Relaxed crystal structures

CuIn2PS2 (I-4m2), relaxed in rev-vdW-DF2:
{"group": "I-4m2", "cell": {"a": 4.056, "c": 16.756}, "sites": [["Cu", "2a", 0, 0, 0], ["In", "4e", 0, 0, 0.3409], ["P", "2c", 0, 0.5, 0.25], ["S", "4f", 0, 0.5, 0.5691]]}

AgPS (Pnma), relaxed in rev-vdW-DF2:
{"group": "Pnma", "cell": {"a": 11.962, "b": 3.547, "c": 5.883}, "sites": [["Ag", "4c", 0.1471, 0.25, 0.0885], ["P", "4c", 0.0021, 0.25, 0.373], ["S", "4c", 0.3413, 0.25, 0.2686]]}

AgPtPS2 (Cmc21), relaxed in rev-vdW-DF2:
{"group": "Cmc2_1", "cell": {"a": 3.704, "b": 17.235, "c": 5.771}, "sites": [["Ag", "4a", 0, 0.0353, 0], ["Pt", "4a", 0, 0.3112, 0.0088], ["P", "4a", 0, 0.2682, 0.402], ["S", "4a", 0, 0.1011, 0.607], ["S", "4a", 0, 0.366, 0.6251]]}

CuPS (Pnma), relaxed in rev-vdW-DF2:
{"group": "Pnma", "cell": {"a": 11.114, "b": 3.568, "c": 5.304}, "sites": [["Cu", "4c", 0.1604, 0.25, 0.0895], ["P", "4c", 0.0087, 0.25, 0.3613], ["S", "4c", 0.3357, 0.25, 0.3136]]}

Cs2P2S6 (Immm), relaxed in rev-vdW-DF2:
{"group": "Immm", "cell": {"a": 7.131, "b": 8.716, "c": 9.451}, "sites": [["Cs", "4g", 0, 0.2658, 0], ["P", "4i", 0, 0, 0.3417], ["S", "4h", 0, 0.1806, 0.5], ["S", "8m", 0.2398, 0, 0.2341]]}
